Relaxed structures from a DFT study of the reaction O-H* + O-Ta(NMe2)4* → (O)2Ta(NMe2)3* + HNMe2 (later ligand exchange; following O-H* + Ta(NMe2)5 → O-Ta(NMe2)4* + HNMe2; the grafted Ta is bonded to two O of the surface) on amorphous InGaZnO4 with 6.9 OH per nm²

They can include metastable forms and reference structures, such as a clean host or a free molecule. Learned potentials proposed many of the starting structures, and made any amorphous part.

A slab (C6Ga12H30In12N3O55TaZn12), relaxed in r2SCAN+rVV10 with the first 49 atoms held:
131
Lattice="10.829 0 0 0.3179 10.7511 0 0 0 30" pbc="T T F"
H 6.159 1.301 6.038
H 9.985 6.903 6
O 6.706 1.677 6.732
H 1.832 8.44 6.737
O 10.09 6.826 6.95
O 8.868 9.608 7.05
H 6.772 5.285 7.134
O 2.513 8.651 7.381
H 3.297 10.146 7.561
Zn 3.717 7.121 7.902
Zn 6.086 3.032 8.03
O 6.423 4.947 7.963
O 2.601 5.678 8.016
In 7.698 0.346 8.124
Zn 0.766 6.134 8.088
Ga 9.493 8.29 8.071
O 3.888 10.652 8.162
O 5.386 7.717 8.442
O 4.489 2.702 9.114
O 0.259 7.92 9.051
O 1.716 3.176 9.243
Zn 1.709 9.127 9.236
Ga 4.83 9.322 9.173
O 7.258 2.042 9.269
In 2.622 1.39 9.402
H 9.552 5.044 9.396
O 10.501 5.272 9.447
O 8.415 7.617 9.45
O 6.345 10.305 9.376
In 3.377 4.463 9.578
In 6.727 6.307 9.645
O 9.246 10.39 9.787
O 0.994 0.127 9.881
O 3.435 8.628 10.243
In 5.629 1.426 10.6
O 8.09 4.944 10.619
O 4.987 5.459 10.582
Ga 10.218 0.599 10.681
O 9.913 2.411 10.734
Zn 8.079 2.971 10.749
In 10.23 7.105 10.838
In 7.68 9.351 10.783
In 0.573 3.853 10.89
O 3.678 0.929 11.12
O 2.184 5.177 11.183
Zn 4.381 7.154 11.381
O 6.286 7.765 11.385
O 6.467 2.804 11.964
Zn 2.419 8.978 11.968
O 0.541 8.513 11.908
O 6.512 0.099 12.026
O 1.47 2.257 12.223
O 10.453 5.55 12.193
Zn 5.685 4.541 12.26
Ga 8.728 5.011 12.408
O 9.993 0.325 12.531
O 8.733 8.305 12.46
Ga 2.873 1.148 12.752
O 3.283 7.386 12.892
O 9.024 3.35 13.132
Ga 7.078 7.536 13.065
Ga 10.22 9.33 13.115
O 7.228 5.716 13.208
In 2.406 5.479 13.276
O 2.945 10.142 13.342
In 10.771 2.081 13.644
In 6.233 1.387 13.679
O 4.43 4.884 13.687
O 4.155 1.79 13.925
O 5.995 8.431 14.2
Zn 4.095 8.602 14.216
O 1.367 3.931 14.481
O 1.144 6.543 14.789
O 6.635 3.155 14.925
Ga 8.419 3.508 14.889
O 10.601 9.592 14.899
O 7.211 0.1 15.038
O 1.327 1.198 14.959
Zn 1.719 10.085 15.002
Ga 5.447 4.606 15.2
O 9.249 5.147 15.333
H 1.63 7.194 15.334
O 9.579 2.228 15.445
In 2.858 2.434 15.503
Ga 0.305 5.029 15.524
Zn 8.967 0.485 15.744
O 2.803 8.63 15.69
Ga 6.817 9.259 15.652
O 8.214 8.044 15.97
O 6.351 5.773 16.196
O 4.011 4.029 16.291
Ga 8.066 6.244 16.372
Zn 9.978 8.691 16.546
H 3.333 8.821 16.479
O 5.433 9.495 16.799
H 5.153 10.425 16.888
O 3.612 1.328 17.086
H 4.291 3.676 17.147
H 2.746 6.581 17.201
O 0.521 4.723 17.308
O 9.579 10.402 17.449
H 2.921 0.978 17.657
H 8.915 3.759 17.826
O 10.935 7.646 17.761
H 8.819 10.404 18.036
H 7.256 4.285 18.227
N 8.727 5.842 18.169
H 4.023 5.925 18.217
C 3.164 6.608 18.207
C 8.322 4.445 18.437
H 3.551 7.622 18.389
Ta 0.269 6.045 18.61
H 6.877 6.686 18.845
H 8.286 7.76 18.947
C 7.951 6.726 19.064
N 2.174 6.233 19.204
H 8.495 4.201 19.489
H 8.098 6.428 20.105
H 10.874 3.617 20.269
H 3.586 5.365 20.506
N 10.558 5.683 20.5
C 2.796 6.13 20.504
H 3.269 7.079 20.794
C 10.631 4.345 21.048
H 10.241 7.684 21.045
H 2.067 5.866 21.266
H 9.678 4.04 21.503
C 10.289 6.692 21.501
H 0.575 4.271 21.826
H 9.335 6.511 22.015
H 0.246 6.713 22.27

A slab (C6Ga12H30In12N3O55TaZn12), relaxed in r2SCAN+rVV10 with the first 49 atoms held:
131
Lattice="10.829 0 0 0.3179 10.7511 0 0 0 30" pbc="T T F"
H 6.159 1.301 6.038
H 9.985 6.903 6
O 6.706 1.677 6.732
H 1.831 8.44 6.737
O 10.09 6.826 6.95
O 8.868 9.608 7.05
H 6.772 5.285 7.134
O 2.513 8.651 7.381
H 3.297 10.146 7.561
Zn 3.717 7.121 7.902
Zn 6.086 3.032 8.03
O 6.423 4.947 7.963
O 2.601 5.678 8.016
In 7.698 0.346 8.124
Zn 0.766 6.134 8.088
Ga 9.493 8.29 8.071
O 3.888 10.652 8.162
O 5.386 7.717 8.442
O 4.489 2.702 9.114
O 0.259 7.92 9.051
O 1.716 3.176 9.243
Zn 1.709 9.127 9.236
Ga 4.83 9.322 9.173
O 7.258 2.042 9.269
In 2.622 1.39 9.402
H 9.552 5.044 9.396
O 10.501 5.272 9.447
O 6.345 10.305 9.376
O 8.415 7.617 9.45
In 3.377 4.463 9.578
In 6.727 6.307 9.645
O 9.246 10.389 9.787
O 0.994 0.127 9.881
O 3.435 8.629 10.243
In 5.629 1.426 10.6
O 8.09 4.944 10.619
O 4.987 5.459 10.582
Ga 10.218 0.599 10.681
O 9.913 2.411 10.734
Zn 8.079 2.971 10.749
In 10.23 7.105 10.838
In 7.68 9.351 10.783
In 0.573 3.853 10.89
O 3.678 0.929 11.12
O 2.184 5.177 11.183
Zn 4.381 7.154 11.381
O 6.287 7.765 11.385
O 6.467 2.804 11.964
Zn 2.419 8.977 11.968
O 0.548 8.486 11.946
O 6.536 0.043 11.982
O 1.469 2.252 12.062
O 10.463 5.475 12.102
Zn 5.779 4.592 12.258
O 9.908 0.328 12.537
O 8.73 8.327 12.497
Ga 8.796 5.088 12.719
Ga 2.826 1.177 12.841
O 3.324 7.349 12.909
Ga 7.06 7.561 13.052
Ga 10.245 9.329 13.131
In 2.481 5.395 13.218
O 7.143 5.75 13.245
O 2.973 10.115 13.344
In 10.657 2.202 13.4
O 8.836 3.373 13.448
In 6.503 1.24 13.588
O 4.36 4.567 13.629
O 4.362 1.581 13.885
O 1.017 4.042 14.242
Zn 4.084 8.67 14.154
O 5.994 8.429 14.251
O 1.471 1.328 14.469
O 9.539 5.967 14.511
Ga 4.652 3.169 14.753
O 10.721 9.532 14.923
O 7.789 10.713 15.016
O 6.473 2.759 15.065
O 1.887 6.341 15.113
Zn 1.841 10.311 15.218
Ga 8.245 3.343 15.267
Ga 0.287 5.419 15.265
H 2.129 7.249 15.389
O 9.722 2.167 15.567
Zn 9.226 0.342 15.728
Ga 6.857 9.266 15.651
O 2.958 8.791 15.794
Ga 8.526 6.235 16.026
In 1.271 2.61 16.069
O 3.398 3.378 16.164
H 3.256 4.332 16.241
O 8.085 7.993 16.174
Zn 10.038 8.509 16.454
H 3.598 9.035 16.485
O 8.036 4.614 16.554
O 0.533 4.413 16.881
O 5.548 9.628 16.87
O 10.248 6.662 16.996
H 5.46 10.575 17.015
O 1.392 0.761 17.081
H 3.525 6.567 17.543
O 9.947 10.18 17.472
H 0.594 0.49 17.558
H 9.247 10.192 18.131
H 3.116 4.97 18.23
C 3.175 6.04 18.439
H 8.431 7.483 18.398
Ta 0.252 5.573 18.478
H 2.243 8.588 18.465
H 9.518 3.193 18.566
N 1.881 6.552 18.88
H 10.687 1.946 19.032
H 3.919 6.179 19.231
C 10.223 2.891 19.348
C 1.951 7.944 19.304
C 8.536 7.21 19.445
N 0.396 3.918 19.57
N 9.755 6.468 19.697
H 7.649 6.629 19.735
H 0.98 8.273 19.672
H 8.521 8.135 20.039
H 2.697 8.063 20.098
H 1.881 2.62 20.302
H 9.652 2.693 20.265
C 1.359 3.545 20.581
H 2.102 4.333 20.713
C 9.851 6.182 21.125
H 10.814 5.746 21.384
H 9.061 5.492 21.453
H 0.871 3.368 21.551
H 9.737 7.111 21.699
